Relaxed point defects in BaAgSF (Cmme)

Each is one defect in a periodic cell, named by the atoms that it adds and removes. Nearby atoms may have rearranged, and its site needn't be the most stable one. Unless it was free, the lattice is the bulk crystal's, which may come from another functional.

O in place of one F atom (Ag12Ba12F11OS12, charge -1), loosely relaxed in r2SCAN:
48
Lattice="-9.1105 3.0338 0 -3.0368 -3.0338 -9.6914 0 -12.135 0" pbc="T T T"
F -7.495 -12.139 -9.683
F -7.569 -9.099 -9.655
F -4.547 -9.1 -9.688
F -10.615 -9.013 -9.686
F -4.573 -6.071 -9.663
F -4.644 -3.036 -9.688
Ba -2.958 -13.718 -8.22
Ba -9.175 -1.452 -8.216
Ba -6.033 -10.642 -8.131
Ba -9.101 -7.579 -8.123
Ba -3.037 -7.59 -8.129
Ba -6.107 -4.534 -8.131
S -9.069 -10.595 -6.681
S -3.021 -10.601 -6.716
S -6.07 -7.579 -6.711
S -9.119 -4.551 -6.739
S -3.073 -4.585 -6.695
S -6.072 -1.536 -6.724
Ag -3.043 -12.152 -4.878
Ag -9.122 -6.047 -4.865
Ag -9.117 -3.021 -4.882
Ag -3.05 -3.039 -4.856
Ag -6.065 -0.017 -4.869
Ag -9.11 -9.089 -4.815
Ag -6.069 -9.097 -4.841
Ag -3.032 -9.099 -4.836
Ag -6.077 -6.081 -4.819
Ag -3.05 -6.081 -4.821
Ag -6.087 -3.041 -4.848
Ag -9.106 0.008 -4.826
S -6.053 -10.645 -3.004
S -3.039 -7.593 -2.957
S -9.127 -7.539 -2.988
S -6.068 -4.544 -2.97
S -9.118 -1.537 -2.984
S -3.035 -1.519 -2.992
Ba -3.036 -10.621 -1.575
Ba -9.103 -4.538 -1.568
Ba -6.081 -1.528 -1.573
Ba -6.135 -7.65 -1.464
Ba -3.035 -4.55 -1.547
Ba -9.045 1.58 -1.47
O -7.592 -9.105 -0.002
F -1.492 -9.101 -0.032
F -7.589 -3.034 -0.001
F -4.559 -3.034 -0.005
F -7.596 -0.088 -0.004
F -4.576 -0.006 -0.041

O in place of one F atom (Ag12Ba12F11OS12, charge +1), loosely relaxed in r2SCAN:
48
Lattice="-9.1105 3.0338 0 -3.0368 -3.0338 -9.6914 0 -12.135 0" pbc="T T T"
O -10.633 -12.587 -9.685
F -4.552 -12.18 -9.675
F -4.537 -9.102 -9.658
F -10.634 -5.955 -9.684
F -7.682 -3.047 -9.656
F -10.642 -1.962 -9.686
F -7.583 -12.147 -9.627
Ba -9.117 -7.587 -8.194
Ba -6.05 -4.594 -8.166
Ba -3.036 -13.746 -8.139
Ba -6.037 -10.62 -8.126
Ba -3.066 -7.585 -8.07
Ba -8.85 -1.492 -7.833
S -9.101 -10.617 -6.707
S -3 -10.614 -6.745
S -6.097 -7.588 -6.728
S -2.975 -4.614 -6.699
S -9.107 -4.523 -6.731
S -5.914 -1.569 -6.684
Ag -3.028 -12.137 -4.885
Ag -6.064 -9.118 -4.864
Ag -9.077 -9.022 -4.918
Ag -9.127 -6.041 -4.868
Ag -3.034 -3.083 -4.852
Ag -6.049 -0.015 -4.858
Ag -3.026 -9.137 -4.833
Ag -6.087 -6.09 -4.836
Ag -3.047 -6.102 -4.811
Ag -9.128 -3.073 -4.778
Ag -6.07 -3.102 -4.836
Ag -9.091 0.007 -4.823
S -6.157 -10.635 -2.998
S -9.132 -7.556 -2.994
S -3.033 -7.626 -2.952
S -3.182 -1.524 -3.029
S -6.084 -4.593 -2.943
S -9.095 -1.508 -2.949
Ba -9.374 1.577 -1.855
Ba -6.046 -7.657 -1.573
Ba -3.024 -4.591 -1.553
Ba -6.074 -1.525 -1.603
Ba -3.106 -10.612 -1.541
Ba -9.101 -4.578 -1.505
F -1.564 -0.016 -0.051
F -7.58 -6.197 0.001
F -4.551 -6.102 -0.013
F -4.543 -3.037 -0.041
F -1.431 -3.041 -0.048
